Fr2Ga2P2O (C2/m)

Fr2Ga2P2O was derived from Fr2Ga2As2O (C2/m; itself a constructed crystal) by replacing As by P.

Structure relaxed by HSE06 in a DFT program. Relaxed separately: r2SCAN, the machine-learned potential PET-MAD-S 1.6 and r2SCAN+D3(BJ).

Computing times, on virtual CPUs of a shared AMD EPYC server
Method | k-points | One run
HSE06 | 6×6×3 | 67 s on 2 CPUs
r2SCAN | 6×6×3 | 63 s on 1 CPU
r2SCAN+D3(BJ) | 6×6×3 | 30 s on 1 CPU
r2SCANh | 4×4×2 | 73 s on 1 CPU
PET-MAD-S 1.6 | n/a | under 1 s on 1 CPU
One run is the wall time to compute the 7-atom cell from scratch, at fixed geometry with those k-points, plus any analysis of its bands, orbitals and charges, which differs between methods. Semilocal runs correct the energies, forces and stresses of r2SCANh for a coarse k-mesh, and a single run's time leaves them out.

The formation energy's elemental references include orthorhombic P.

The crystal is monoclinic (C2/m). Its primitive cell in fractional coordinates:
a, b, c = 6.383, 6.383, 8.705 Å; α, β, γ = 118.46°, 118.46°, 36.72°
O 0 0 0
Ga 0.1694 0.1694 0.0496
Ga 0.8306 0.8306 0.9504
P 0.2112 0.2112 0.8013
P 0.7888 0.7888 0.1987
Fr 0.4335 0.4335 0.6664
Fr 0.5665 0.5665 0.3336

Band gap (eV): HSE06 gives 1.83, r2SCAN gives 1.39, r2SCAN+D3(BJ) gives 1.42
Formation energy (eV/atom): HSE06 gives −0.827, r2SCAN gives −0.922, r2SCAN+D3(BJ) gives −0.940
Volume per atom (Å³): HSE06 gives 26.19, r2SCAN gives 26.11, PET-MAD-S 1.6 gives 26.31, r2SCAN+D3(BJ) gives 25.48
Mean static permittivity: r2SCAN+D3(BJ) gives 11.1
Bulk modulus (GPa): PET-MAD-S 1.6 gives 30
Harmonic-mean electron mass (m_e): r2SCAN gives 0.304, r2SCAN+D3(BJ) gives 0.301
Harmonic-mean hole mass (m_e): r2SCAN gives 1.85, r2SCAN+D3(BJ) gives 1.87
Mean electronic permittivity: r2SCAN+D3(BJ) gives 6.00
Shear modulus (GPa): PET-MAD-S 1.6 gives 20

In HSE06 the gap is nearly direct.

At 0 K, HSE06 finds no imaginary vibration at the zone centre.